Relaxed structures from a DFT study of an adlayer of atomic P on Ru(0001)

They can include metastable forms and reference structures, such as a clean host or a free molecule. Learned potentials proposed many of the starting structures, and made any amorphous part.

A slab (P14Ru64), relaxed in rev-vdW-DF2 with the first 32 atoms held:
78
Lattice="10.8425 0 0 -5.4212 9.3898 0 0 0 22.5" pbc="T T F"
Ru 0 1.565 6
Ru 2.711 1.565 6
Ru 5.421 1.565 6
Ru 8.132 1.565 6
Ru -1.355 3.912 6
Ru 1.355 3.912 6
Ru 4.066 3.912 6
Ru 6.777 3.912 6
Ru -2.711 6.26 6
Ru 0 6.26 6
Ru 2.711 6.26 6
Ru 5.421 6.26 6
Ru -4.066 8.607 6
Ru -1.355 8.607 6
Ru 1.355 8.607 6
Ru 4.066 8.607 6
Ru 1.355 0.783 8.138
Ru 4.066 0.783 8.138
Ru 6.777 0.783 8.138
Ru 9.487 0.783 8.138
Ru 0 3.13 8.138
Ru 2.711 3.13 8.138
Ru 5.421 3.13 8.138
Ru 8.132 3.13 8.138
Ru -1.355 5.477 8.138
Ru 1.355 5.477 8.138
Ru 4.066 5.477 8.138
Ru 6.777 5.477 8.138
Ru -2.711 7.825 8.138
Ru 0 7.825 8.138
Ru 2.711 7.825 8.138
Ru 5.421 7.825 8.138
Ru -1.334 3.906 10.24
Ru 6.761 3.905 10.241
Ru -2.709 6.233 10.182
Ru 0.021 6.246 10.232
Ru 5.408 6.245 10.234
Ru -4.063 8.627 10.226
Ru -1.354 8.627 10.223
Ru 1.366 8.606 10.241
Ru 4.061 8.61 10.243
Ru 0.012 1.567 10.266
Ru 2.716 1.567 10.303
Ru 5.411 1.569 10.266
Ru 8.136 1.565 10.255
Ru 1.358 3.916 10.3
Ru 4.07 3.914 10.301
Ru 2.713 6.255 10.294
Ru -2.712 7.795 12.221
Ru -1.393 5.514 12.341
Ru 6.815 5.513 12.339
Ru -0.024 7.839 12.334
Ru 5.444 7.839 12.337
Ru 6.772 0.788 12.436
Ru 9.495 0.789 12.441
Ru 8.134 3.145 12.433
Ru -0.001 3.131 12.546
Ru 5.425 3.131 12.547
Ru 2.709 3.152 12.546
Ru 2.71 7.844 12.535
Ru 1.384 0.714 12.571
Ru 4.039 0.713 12.565
Ru 1.317 5.517 12.586
Ru 4.101 5.513 12.588
P 8.134 1.588 14.199
P -1.429 4.088 14.203
P 6.861 4.088 14.201
P -0.265 6.416 14.177
P 5.687 6.412 14.176
P 1.181 8.588 14.195
P 4.239 8.587 14.195
P -2.71 8.776 14.242
P 0.01 1.499 14.27
P 5.418 1.49 14.268
P 4.095 3.947 14.299
P 1.333 3.952 14.299
P 2.711 6.294 14.311
P 2.719 1.609 14.39

A slab (P16Ru64), relaxed in rev-vdW-DF2 with the first 32 atoms held:
80
Lattice="10.8425 0 0 -5.4212 9.3898 0 0 0 22.5" pbc="T T F"
Ru 0 1.565 6
Ru 2.711 1.565 6
Ru 5.421 1.565 6
Ru 8.132 1.565 6
Ru -1.355 3.912 6
Ru 1.355 3.912 6
Ru 4.066 3.912 6
Ru 6.777 3.912 6
Ru -2.711 6.26 6
Ru 0 6.26 6
Ru 2.711 6.26 6
Ru 5.421 6.26 6
Ru -4.066 8.607 6
Ru -1.355 8.607 6
Ru 1.355 8.607 6
Ru 4.066 8.607 6
Ru 1.355 0.783 8.138
Ru 4.066 0.783 8.138
Ru 6.777 0.783 8.138
Ru 9.487 0.783 8.138
Ru 0 3.13 8.138
Ru 2.711 3.13 8.138
Ru 5.421 3.13 8.138
Ru 8.132 3.13 8.138
Ru -1.355 5.477 8.138
Ru 1.355 5.477 8.138
Ru 4.066 5.477 8.138
Ru 6.777 5.477 8.138
Ru -2.711 7.825 8.138
Ru 0 7.825 8.138
Ru 2.711 7.825 8.138
Ru 5.421 7.825 8.138
Ru 0.001 1.564 10.255
Ru 2.712 1.563 10.255
Ru 5.422 1.564 10.255
Ru 8.133 1.563 10.255
Ru -1.354 3.911 10.255
Ru 1.356 3.911 10.255
Ru 4.067 3.911 10.255
Ru 6.778 3.911 10.255
Ru -2.71 6.259 10.255
Ru 0.001 6.259 10.255
Ru 2.712 6.259 10.255
Ru 5.422 6.259 10.255
Ru -4.065 8.606 10.255
Ru -1.354 8.606 10.255
Ru 1.357 8.606 10.255
Ru 4.067 8.606 10.255
Ru 1.355 0.782 12.465
Ru 4.065 0.782 12.465
Ru 6.776 0.782 12.464
Ru 9.486 0.782 12.464
Ru -0.001 3.129 12.465
Ru 2.71 3.129 12.464
Ru 5.42 3.129 12.464
Ru 8.131 3.129 12.464
Ru -1.356 5.476 12.464
Ru 1.354 5.476 12.464
Ru 4.065 5.477 12.464
Ru 6.776 5.476 12.463
Ru -2.712 7.824 12.465
Ru -0.001 7.824 12.464
Ru 2.71 7.824 12.465
Ru 5.42 7.824 12.464
P -0.001 1.564 14.24
P 2.71 1.565 14.239
P 5.42 1.564 14.24
P 8.131 1.564 14.239
P -1.357 3.912 14.24
P 1.354 3.912 14.24
P 4.065 3.912 14.24
P 6.776 3.912 14.24
P -2.712 6.258 14.24
P -0.001 6.259 14.239
P 2.709 6.258 14.239
P 5.42 6.259 14.239
P -4.067 8.607 14.24
P -1.356 8.607 14.24
P 1.354 8.607 14.24
P 4.066 8.606 14.24

A slab (P16Ru64), relaxed in rev-vdW-DF2 with the first 32 atoms held:
80
Lattice="10.8425 0 0 -5.4212 9.3898 0 0 0 22.5" pbc="T T F"
Ru 0 1.565 6
Ru 2.711 1.565 6
Ru 5.421 1.565 6
Ru 8.132 1.565 6
Ru -1.355 3.912 6
Ru 1.355 3.912 6
Ru 4.066 3.912 6
Ru 6.777 3.912 6
Ru -2.711 6.26 6
Ru 0 6.26 6
Ru 2.711 6.26 6
Ru 5.421 6.26 6
Ru -4.066 8.607 6
Ru -1.355 8.607 6
Ru 1.355 8.607 6
Ru 4.066 8.607 6
Ru 1.355 0.783 8.138
Ru 4.066 0.783 8.138
Ru 6.777 0.783 8.138
Ru 9.487 0.783 8.138
Ru 0 3.13 8.138
Ru 2.711 3.13 8.138
Ru 5.421 3.13 8.138
Ru 8.132 3.13 8.138
Ru -1.355 5.477 8.138
Ru 1.355 5.477 8.138
Ru 4.066 5.477 8.138
Ru 6.777 5.477 8.138
Ru -2.711 7.825 8.138
Ru 0 7.825 8.138
Ru 2.711 7.825 8.138
Ru 5.421 7.825 8.138
Ru 0.002 1.564 10.241
Ru 2.713 1.564 10.241
Ru 5.423 1.564 10.242
Ru 8.134 1.564 10.241
Ru -1.353 3.911 10.241
Ru 1.357 3.911 10.241
Ru 4.068 3.911 10.241
Ru 6.779 3.911 10.241
Ru -2.708 6.259 10.241
Ru 0.002 6.259 10.241
Ru 2.713 6.259 10.241
Ru 5.424 6.259 10.241
Ru -4.064 8.606 10.241
Ru -1.353 8.606 10.241
Ru 1.358 8.606 10.241
Ru 4.068 8.606 10.241
Ru 1.352 0.784 12.485
Ru 4.063 0.784 12.485
Ru 6.774 0.784 12.485
Ru 9.484 0.784 12.484
Ru -0.003 3.132 12.485
Ru 2.708 3.132 12.485
Ru 5.418 3.132 12.485
Ru 8.129 3.132 12.485
Ru -1.358 5.479 12.485
Ru 1.352 5.479 12.485
Ru 4.063 5.479 12.485
Ru 6.774 5.479 12.484
Ru -2.714 7.827 12.485
Ru -0.003 7.827 12.485
Ru 2.708 7.827 12.484
Ru 5.418 7.827 12.485
P -1.351 2.345 14.273
P 1.36 2.345 14.273
P 4.071 2.345 14.273
P 6.781 2.345 14.273
P -2.706 4.692 14.273
P 0.004 4.693 14.273
P 2.715 4.692 14.273
P 5.426 4.693 14.273
P -4.062 7.04 14.273
P -1.351 7.04 14.273
P 1.36 7.04 14.273
P 4.07 7.04 14.273
P -5.417 9.387 14.273
P -2.707 9.387 14.273
P 0.004 9.388 14.273
P 2.715 9.387 14.273

A slab (P17Ru64), relaxed in rev-vdW-DF2 with the first 32 atoms held:
81
Lattice="10.8425 0 0 -5.4212 9.3898 0 0 0 22.5" pbc="T T F"
Ru 0 1.565 6
Ru 2.711 1.565 6
Ru 5.421 1.565 6
Ru 8.132 1.565 6
Ru -1.355 3.912 6
Ru 1.355 3.912 6
Ru 4.066 3.912 6
Ru 6.777 3.912 6
Ru -2.711 6.26 6
Ru 0 6.26 6
Ru 2.711 6.26 6
Ru 5.421 6.26 6
Ru -4.066 8.607 6
Ru -1.355 8.607 6
Ru 1.355 8.607 6
Ru 4.066 8.607 6
Ru 1.355 0.783 8.138
Ru 4.066 0.783 8.138
Ru 6.777 0.783 8.138
Ru 9.487 0.783 8.138
Ru 0 3.13 8.138
Ru 2.711 3.13 8.138
Ru 5.421 3.13 8.138
Ru 8.132 3.13 8.138
Ru -1.355 5.477 8.138
Ru 1.355 5.477 8.138
Ru 4.066 5.477 8.138
Ru 6.777 5.477 8.138
Ru -2.711 7.825 8.138
Ru 0 7.825 8.138
Ru 2.711 7.825 8.138
Ru 5.421 7.825 8.138
Ru 0.017 1.585 10.244
Ru 2.709 1.551 10.248
Ru 5.414 1.562 10.243
Ru 8.118 1.576 10.208
Ru 2.716 6.245 10.239
Ru 0.002 6.25 10.244
Ru 1.353 8.603 10.226
Ru 4.102 8.587 10.233
Ru -1.337 3.906 10.275
Ru 1.341 3.901 10.27
Ru 4.071 3.917 10.262
Ru 6.777 3.919 10.265
Ru -2.716 6.256 10.26
Ru 5.429 6.261 10.268
Ru -4.065 8.596 10.277
Ru -1.351 8.607 10.258
Ru 9.449 0.769 12.283
Ru 2.742 7.847 12.314
Ru 6.766 0.778 12.394
Ru 1.334 0.787 12.518
Ru 4.047 0.777 12.509
Ru 0.003 3.124 12.49
Ru 2.709 3.109 12.47
Ru 5.422 3.133 12.456
Ru 8.141 3.09 12.498
Ru -1.358 5.5 12.471
Ru 1.354 5.488 12.487
Ru 4.04 5.479 12.495
Ru 6.791 5.478 12.527
Ru -2.67 7.816 12.463
Ru 0.038 7.818 12.47
Ru 5.367 7.869 12.585
P -0.22 1.132 14.2
P 8.149 1.393 14.2
P 5.445 1.56 14.231
P 2.711 6.441 14.207
P 1.554 8.616 14.2
P 2.7 1.534 14.291
P 4.069 3.879 14.257
P 6.8 3.869 14.272
P -1.539 4.019 14.258
P 1.525 3.988 14.276
P 5.384 6.171 14.256
P -2.715 6.306 14.293
P -0.002 6.271 14.263
P -1.246 8.582 14.264
P -3.799 8.653 14.344
P 4.948 8.399 15.014
P -0.065 2.865 15.524

A slab (P17Ru64), relaxed in rev-vdW-DF2 with the first 32 atoms held:
81
Lattice="10.8425 0 0 -5.4212 9.3898 0 0 0 22.5" pbc="T T F"
Ru 0 1.565 6
Ru 2.711 1.565 6
Ru 5.421 1.565 6
Ru 8.132 1.565 6
Ru -1.355 3.912 6
Ru 1.355 3.912 6
Ru 4.066 3.912 6
Ru 6.777 3.912 6
Ru -2.711 6.26 6
Ru 0 6.26 6
Ru 2.711 6.26 6
Ru 5.421 6.26 6
Ru -4.066 8.607 6
Ru -1.355 8.607 6
Ru 1.355 8.607 6
Ru 4.066 8.607 6
Ru 1.355 0.783 8.138
Ru 4.066 0.783 8.138
Ru 6.777 0.783 8.138
Ru 9.487 0.783 8.138
Ru 0 3.13 8.138
Ru 2.711 3.13 8.138
Ru 5.421 3.13 8.138
Ru 8.132 3.13 8.138
Ru -1.355 5.477 8.138
Ru 1.355 5.477 8.138
Ru 4.066 5.477 8.138
Ru 6.777 5.477 8.138
Ru -2.711 7.825 8.138
Ru 0 7.825 8.138
Ru 2.711 7.825 8.138
Ru 5.421 7.825 8.138
Ru 2.708 1.559 10.24
Ru 5.426 1.562 10.246
Ru 8.142 1.558 10.239
Ru 4.07 3.918 10.24
Ru 6.777 3.919 10.239
Ru -1.361 8.604 10.24
Ru 1.366 8.602 10.239
Ru 0.004 1.563 10.263
Ru -1.339 3.916 10.264
Ru 1.346 3.918 10.262
Ru 0.005 6.245 10.264
Ru -2.707 6.258 10.259
Ru 2.714 6.257 10.263
Ru 5.424 6.263 10.261
Ru -4.067 8.604 10.261
Ru 4.072 8.604 10.262
Ru 4.066 0.782 12.45
Ru 6.781 0.78 12.447
Ru 2.735 3.116 12.376
Ru 5.422 3.131 12.45
Ru 8.11 3.115 12.376
Ru 0.002 7.852 12.377
Ru 1.361 0.798 12.489
Ru 9.48 0.796 12.493
Ru 0 3.138 12.522
Ru -1.348 5.473 12.502
Ru 1.349 5.473 12.521
Ru 4.056 5.465 12.489
Ru 6.79 5.465 12.483
Ru -2.693 7.819 12.482
Ru 2.696 7.824 12.493
Ru 5.422 7.825 12.487
P 2.724 1.617 14.231
P 5.427 1.562 14.221
P 8.12 1.619 14.236
P 4.027 3.875 14.231
P 6.817 3.878 14.23
P 5.429 6.237 14.242
P -4.043 8.613 14.241
P -1.305 8.59 14.23
P 1.303 8.591 14.237
P 4.054 8.614 14.246
P 0.004 1.584 14.27
P -1.382 3.903 14.314
P 1.382 3.898 14.32
P -2.681 6.243 14.264
P 2.696 6.248 14.27
P -0.004 6.288 14.313
P -0.01 4.702 15.923

A slab (P17Ru64), relaxed in rev-vdW-DF2 with the first 32 atoms held:
81
Lattice="10.8425 0 0 -5.4212 9.3898 0 0 0 22.5" pbc="T T F"
Ru 0 1.565 6
Ru 2.711 1.565 6
Ru 5.421 1.565 6
Ru 8.132 1.565 6
Ru -1.355 3.912 6
Ru 1.355 3.912 6
Ru 4.066 3.912 6
Ru 6.777 3.912 6
Ru -2.711 6.26 6
Ru 0 6.26 6
Ru 2.711 6.26 6
Ru 5.421 6.26 6
Ru -4.066 8.607 6
Ru -1.355 8.607 6
Ru 1.355 8.607 6
Ru 4.066 8.607 6
Ru 1.355 0.783 8.138
Ru 4.066 0.783 8.138
Ru 6.777 0.783 8.138
Ru 9.487 0.783 8.138
Ru 0 3.13 8.138
Ru 2.711 3.13 8.138
Ru 5.421 3.13 8.138
Ru 8.132 3.13 8.138
Ru -1.355 5.477 8.138
Ru 1.355 5.477 8.138
Ru 4.066 5.477 8.138
Ru 6.777 5.477 8.138
Ru -2.711 7.825 8.138
Ru 0 7.825 8.138
Ru 2.711 7.825 8.138
Ru 5.421 7.825 8.138
Ru 0.003 1.582 10.242
Ru 2.71 1.584 10.229
Ru 5.431 1.585 10.231
Ru 8.133 1.579 10.244
Ru -2.715 6.256 10.235
Ru 0.017 6.251 10.232
Ru -4.067 8.594 10.238
Ru -1.352 8.587 10.242
Ru 1.362 8.594 10.235
Ru -1.353 3.898 10.265
Ru 1.365 3.922 10.271
Ru 4.068 3.929 10.277
Ru 6.773 3.924 10.27
Ru 2.713 6.254 10.261
Ru 5.431 6.253 10.264
Ru 4.067 8.583 10.265
Ru 1.402 0.776 12.327
Ru 4.065 0.778 12.308
Ru 6.731 0.772 12.332
Ru 9.485 0.759 12.345
Ru -1.352 5.505 12.342
Ru -2.721 7.891 12.393
Ru 0.013 7.883 12.383
Ru 2.676 7.907 12.425
Ru 5.453 7.908 12.425
Ru -0.003 3.128 12.539
Ru 2.713 3.136 12.514
Ru 5.426 3.137 12.519
Ru 8.14 3.127 12.534
Ru 1.327 5.508 12.549
Ru 4.066 5.532 12.524
Ru 6.813 5.502 12.542
P -0.038 1.327 14.162
P 2.826 1.414 14.234
P 5.301 1.424 14.237
P 8.179 1.352 14.173
P -2.582 6.31 14.234
P -0.13 6.298 14.238
P 2.705 6.311 14.243
P 5.444 6.304 14.243
P 1.353 3.911 14.274
P 4.071 3.928 14.266
P 6.799 3.912 14.273
P -1.342 3.865 14.35
P -2.935 8.53 14.72
P 0.211 8.539 14.697
P 2.474 8.522 14.797
P 5.644 8.506 14.812
P 9.516 2.071 15.828

A slab (P17Ru64), relaxed in rev-vdW-DF2 with the first 32 atoms held:
81
Lattice="10.8425 0 0 -5.4212 9.3898 0 0 0 22.5" pbc="T T F"
Ru 0 1.565 6
Ru 2.711 1.565 6
Ru 5.421 1.565 6
Ru 8.132 1.565 6
Ru -1.355 3.912 6
Ru 1.355 3.912 6
Ru 4.066 3.912 6
Ru 6.777 3.912 6
Ru -2.711 6.26 6
Ru 0 6.26 6
Ru 2.711 6.26 6
Ru 5.421 6.26 6
Ru -4.066 8.607 6
Ru -1.355 8.607 6
Ru 1.355 8.607 6
Ru 4.066 8.607 6
Ru 1.355 0.783 8.138
Ru 4.066 0.783 8.138
Ru 6.777 0.783 8.138
Ru 9.487 0.783 8.138
Ru 0 3.13 8.138
Ru 2.711 3.13 8.138
Ru 5.421 3.13 8.138
Ru 8.132 3.13 8.138
Ru -1.355 5.477 8.138
Ru 1.355 5.477 8.138
Ru 4.066 5.477 8.138
Ru 6.777 5.477 8.138
Ru -2.711 7.825 8.138
Ru 0 7.825 8.138
Ru 2.711 7.825 8.138
Ru 5.421 7.825 8.138
Ru 2.72 1.562 10.24
Ru 1.35 3.9 10.248
Ru 4.083 3.896 10.243
Ru -0.012 6.253 10.229
Ru 2.718 6.277 10.225
Ru 5.439 6.257 10.231
Ru -4.056 8.589 10.222
Ru -0.017 1.594 10.264
Ru 5.422 1.558 10.265
Ru 8.136 1.565 10.257
Ru -1.334 3.898 10.29
Ru 6.786 3.914 10.267
Ru -2.704 6.247 10.256
Ru -1.342 8.608 10.255
Ru 1.368 8.606 10.259
Ru 4.052 8.621 10.26
Ru 1.347 0.766 12.306
Ru 1.38 5.511 12.298
Ru 4.048 5.474 12.322
Ru 5.405 7.828 12.341
Ru 9.521 0.761 12.428
Ru -2.702 7.814 12.448
Ru 2.765 7.779 12.434
Ru 4.057 0.776 12.492
Ru 6.79 0.763 12.513
Ru 2.72 3.111 12.454
Ru 5.427 3.133 12.495
Ru 8.146 3.127 12.5
Ru -1.333 5.467 12.51
Ru 6.775 5.492 12.5
Ru 0.014 7.794 12.471
Ru 0.065 3.084 12.663
P 2.501 1.506 14.208
P 8.118 1.565 14.243
P 4.045 4.046 14.221
P 1.618 4.255 14.208
P 0.12 6.197 14.211
P -2.697 6.285 14.244
P 5.206 6.386 14.197
P 1.36 8.538 14.24
P -4.168 8.639 14.209
P -1.346 8.578 14.233
P 5.393 1.573 14.252
P -1.404 3.879 14.321
P 6.776 3.945 14.253
P 10.221 0.439 14.634
P 3.104 7.202 14.902
P 0.28 2.437 15.114
P 3.901 8.729 16.23

A slab (P18Ru64), relaxed in rev-vdW-DF2 with the first 32 atoms held:
82
Lattice="10.8425 0 0 -5.4212 9.3898 0 0 0 22.5" pbc="T T F"
Ru 0 1.565 6
Ru 2.711 1.565 6
Ru 5.421 1.565 6
Ru 8.132 1.565 6
Ru -1.355 3.912 6
Ru 1.355 3.912 6
Ru 4.066 3.912 6
Ru 6.777 3.912 6
Ru -2.711 6.26 6
Ru 0 6.26 6
Ru 2.711 6.26 6
Ru 5.421 6.26 6
Ru -4.066 8.607 6
Ru -1.355 8.607 6
Ru 1.355 8.607 6
Ru 4.066 8.607 6
Ru 1.355 0.783 8.138
Ru 4.066 0.783 8.138
Ru 6.777 0.783 8.138
Ru 9.487 0.783 8.138
Ru 0 3.13 8.138
Ru 2.711 3.13 8.138
Ru 5.421 3.13 8.138
Ru 8.132 3.13 8.138
Ru -1.355 5.477 8.138
Ru 1.355 5.477 8.138
Ru 4.066 5.477 8.138
Ru 6.777 5.477 8.138
Ru -2.711 7.825 8.138
Ru 0 7.825 8.138
Ru 2.711 7.825 8.138
Ru 5.421 7.825 8.138
Ru 2.72 1.538 10.239
Ru -0.006 1.593 10.244
Ru 5.391 1.587 10.241
Ru 8.158 1.571 10.212
Ru 4.101 3.908 10.247
Ru -2.715 6.29 10.227
Ru 0.028 6.25 10.211
Ru 5.424 6.26 10.231
Ru -1.336 3.894 10.255
Ru 1.335 3.901 10.252
Ru 6.763 3.886 10.255
Ru 2.69 6.299 10.259
Ru -4.041 8.595 10.253
Ru -1.388 8.589 10.279
Ru 1.373 8.584 10.251
Ru 4.046 8.581 10.258
Ru 6.749 0.789 12.3
Ru 2.725 3.123 12.347
Ru -1.39 5.507 12.316
Ru 4.015 5.482 12.338
Ru 6.775 5.458 12.335
Ru 1.288 0.804 12.376
Ru 4.034 0.779 12.413
Ru 9.473 0.76 12.364
Ru 8.094 3.125 12.365
Ru 1.353 5.455 12.414
Ru -0.025 7.819 12.365
Ru 5.43 7.832 12.395
Ru 5.4 3.132 12.803
Ru -0.073 3.171 12.824
Ru -2.723 7.788 12.916
Ru 2.696 7.829 12.899
P 0.283 9.263 14.14
P 8.106 1.306 14.192
P 2.568 1.558 14.21
P -2.555 4.797 14.181
P 5.466 6.101 14.166
P -0.127 6.181 14.246
P 1.706 3.776 14.339
P 4.132 4.365 14.442
P -4.244 8.954 14.375
P -0.485 1.545 14.48
P 6.903 3.132 14.648
P 2.071 6.3 14.632
P 4.433 8.013 14.58
P 4.755 1.793 14.677
P -1.414 7.859 14.963
P -0.639 4.072 15.114
P -3.296 6.694 15.183
P 2.149 8.73 15.269

A slab (P18Ru64), relaxed in rev-vdW-DF2 with the first 32 atoms held:
82
Lattice="10.8425 0 0 -5.4212 9.3898 0 0 0 22.5" pbc="T T F"
Ru 0 1.565 6
Ru 2.711 1.565 6
Ru 5.421 1.565 6
Ru 8.132 1.565 6
Ru -1.355 3.912 6
Ru 1.355 3.912 6
Ru 4.066 3.912 6
Ru 6.777 3.912 6
Ru -2.711 6.26 6
Ru 0 6.26 6
Ru 2.711 6.26 6
Ru 5.421 6.26 6
Ru -4.066 8.607 6
Ru -1.355 8.607 6
Ru 1.355 8.607 6
Ru 4.066 8.607 6
Ru 1.355 0.783 8.138
Ru 4.066 0.783 8.138
Ru 6.777 0.783 8.138
Ru 9.487 0.783 8.138
Ru 0 3.13 8.138
Ru 2.711 3.13 8.138
Ru 5.421 3.13 8.138
Ru 8.132 3.13 8.138
Ru -1.355 5.477 8.138
Ru 1.355 5.477 8.138
Ru 4.066 5.477 8.138
Ru 6.777 5.477 8.138
Ru -2.711 7.825 8.138
Ru 0 7.825 8.138
Ru 2.711 7.825 8.138
Ru 5.421 7.825 8.138
Ru 2.724 1.556 10.232
Ru 5.401 1.59 10.242
Ru 8.155 1.56 10.219
Ru 4.089 3.9 10.246
Ru 5.423 6.241 10.202
Ru -2.722 6.3 10.243
Ru 0.016 6.251 10.214
Ru -4.028 8.605 10.239
Ru -0.024 1.606 10.255
Ru -1.34 3.879 10.267
Ru 1.329 3.886 10.271
Ru 6.759 3.876 10.252
Ru 2.707 6.286 10.256
Ru -1.383 8.586 10.27
Ru 1.366 8.569 10.261
Ru 4.037 8.603 10.257
Ru 6.746 0.758 12.305
Ru -1.409 5.48 12.326
Ru 6.742 5.492 12.295
Ru 5.382 7.807 12.296
Ru 1.288 0.786 12.355
Ru 4.028 0.776 12.388
Ru 9.476 0.776 12.422
Ru 2.694 3.139 12.365
Ru 8.092 3.119 12.404
Ru 1.371 5.449 12.369
Ru 4.068 5.53 12.369
Ru -0.039 7.803 12.4
Ru 5.402 3.091 12.766
Ru 2.668 7.792 12.892
Ru -0.027 3.156 12.973
Ru -2.769 7.812 12.958
P -0.058 6.046 14.137
P 2.566 1.228 14.219
P 8.077 1.312 14.223
P -2.453 4.645 14.22
P 0.33 9.203 14.232
P 5.514 9.209 14.153
P 3.964 4.211 14.265
P 4.503 6.976 14.317
P 6.961 6.316 14.486
P 1.796 3.285 14.587
P 2.066 6.222 14.629
P 4.758 1.741 14.67
P 6.833 3.104 14.689
P -1.295 7.787 14.829
P -0.685 1.863 14.855
P 2.261 8.65 15.2
P -3.359 8.74 15.337
P -0.599 4.163 15.364

A slab (P18Ru64), relaxed in rev-vdW-DF2 with the first 32 atoms held:
82
Lattice="10.8425 0 0 -5.4212 9.3898 0 0 0 22.5" pbc="T T F"
Ru 0 1.565 6
Ru 2.711 1.565 6
Ru 5.421 1.565 6
Ru 8.132 1.565 6
Ru -1.355 3.912 6
Ru 1.355 3.912 6
Ru 4.066 3.912 6
Ru 6.777 3.912 6
Ru -2.711 6.26 6
Ru 0 6.26 6
Ru 2.711 6.26 6
Ru 5.421 6.26 6
Ru -4.066 8.607 6
Ru -1.355 8.607 6
Ru 1.355 8.607 6
Ru 4.066 8.607 6
Ru 1.355 0.783 8.138
Ru 4.066 0.783 8.138
Ru 6.777 0.783 8.138
Ru 9.487 0.783 8.138
Ru 0 3.13 8.138
Ru 2.711 3.13 8.138
Ru 5.421 3.13 8.138
Ru 8.132 3.13 8.138
Ru -1.355 5.477 8.138
Ru 1.355 5.477 8.138
Ru 4.066 5.477 8.138
Ru 6.777 5.477 8.138
Ru -2.711 7.825 8.138
Ru 0 7.825 8.138
Ru 2.711 7.825 8.138
Ru 5.421 7.825 8.138
Ru -0.008 1.598 10.246
Ru 2.717 1.557 10.231
Ru 5.409 1.589 10.23
Ru 8.16 1.569 10.212
Ru -2.724 6.284 10.23
Ru 0.028 6.264 10.212
Ru 2.703 6.293 10.246
Ru 5.428 6.252 10.231
Ru -1.339 3.889 10.254
Ru 1.336 3.89 10.256
Ru 4.094 3.903 10.254
Ru 6.754 3.888 10.266
Ru -4.038 8.598 10.253
Ru -1.377 8.583 10.265
Ru 1.372 8.584 10.254
Ru 4.046 8.585 10.256
Ru 6.75 0.795 12.301
Ru -1.382 5.489 12.301
Ru 1.299 0.793 12.357
Ru 4.043 0.757 12.353
Ru 9.479 0.761 12.371
Ru 2.714 3.125 12.378
Ru 8.1 3.133 12.38
Ru 1.346 5.457 12.37
Ru 4.009 5.489 12.358
Ru 6.753 5.452 12.354
Ru -0.032 7.828 12.381
Ru 5.425 7.82 12.377
Ru 5.392 3.09 12.876
Ru -0.027 3.15 12.874
Ru -2.74 7.785 12.873
Ru 2.683 7.847 12.873
P 5.604 0.045 14.161
P 2.729 1.399 14.206
P 8.064 1.386 14.212
P -2.526 4.735 14.16
P -0.065 6.075 14.211
P 5.437 6.096 14.206
P 3.967 4.318 14.401
P -4.158 9.014 14.402
P -0.545 1.526 14.524
P 1.738 3.379 14.537
P 2.17 6.221 14.52
P 4.449 8.082 14.533
P 6.809 3.138 14.819
P -1.317 7.831 14.81
P 4.851 1.975 15.06
P -3.28 6.667 15.052
P 2.079 8.749 15.149
P -0.63 4.051 15.153

A slab (P18Ru64), relaxed in rev-vdW-DF2 with the first 32 atoms held:
82
Lattice="10.8425 0 0 -5.4212 9.3898 0 0 0 22.5" pbc="T T F"
Ru 0 1.565 6
Ru 2.711 1.565 6
Ru 5.421 1.565 6
Ru 8.132 1.565 6
Ru -1.355 3.912 6
Ru 1.355 3.912 6
Ru 4.066 3.912 6
Ru 6.777 3.912 6
Ru -2.711 6.26 6
Ru 0 6.26 6
Ru 2.711 6.26 6
Ru 5.421 6.26 6
Ru -4.066 8.607 6
Ru -1.355 8.607 6
Ru 1.355 8.607 6
Ru 4.066 8.607 6
Ru 1.355 0.783 8.138
Ru 4.066 0.783 8.138
Ru 6.777 0.783 8.138
Ru 9.487 0.783 8.138
Ru 0 3.13 8.138
Ru 2.711 3.13 8.138
Ru 5.421 3.13 8.138
Ru 8.132 3.13 8.138
Ru -1.355 5.477 8.138
Ru 1.355 5.477 8.138
Ru 4.066 5.477 8.138
Ru 6.777 5.477 8.138
Ru -2.711 7.825 8.138
Ru 0 7.825 8.138
Ru 2.711 7.825 8.138
Ru 5.421 7.825 8.138
Ru -0.005 1.537 10.246
Ru -1.371 3.909 10.202
Ru 4.065 3.897 10.233
Ru -2.721 6.24 10.248
Ru -4.062 8.606 10.212
Ru 1.367 8.595 10.206
Ru 2.763 1.576 10.268
Ru 5.39 1.563 10.266
Ru 8.162 1.558 10.253
Ru 1.361 3.919 10.264
Ru 6.744 3.94 10.262
Ru 0.031 6.262 10.253
Ru 2.692 6.257 10.283
Ru 5.46 6.269 10.251
Ru -1.374 8.642 10.257
Ru 4.032 8.632 10.254
Ru 1.373 0.771 12.343
Ru 6.77 0.796 12.325
Ru -0.042 3.159 12.306
Ru 8.156 3.154 12.326
Ru -1.369 5.463 12.316
Ru 5.462 7.852 12.314
Ru 2.685 3.164 12.444
Ru 5.423 3.171 12.412
Ru 4.067 5.516 12.355
Ru -0.053 7.85 12.355
Ru 2.708 7.845 12.413
Ru -2.725 7.87 12.378
Ru 1.297 5.509 12.618
Ru 9.495 0.817 12.776
Ru 6.785 5.494 12.793
Ru 4.045 0.836 12.966
P 6.573 2.075 14.238
P 1.204 2.401 14.237
P -1.346 7.074 14.19
P 1.191 8.57 14.162
P 3.731 4.241 14.289
P 4.022 6.912 14.278
P 0.056 4.319 14.37
P -2.304 4.992 14.448
P 0.357 0.362 14.46
P 8.772 2.375 14.503
P 6.219 7.109 14.467
P -2.656 8.886 14.512
P 5.919 4.241 14.623
P 3.317 9.005 14.677
P 3.357 2.12 14.879
P 1.107 6.321 14.892
P 5.152 0.66 15.265
P 2.964 5.67 15.906
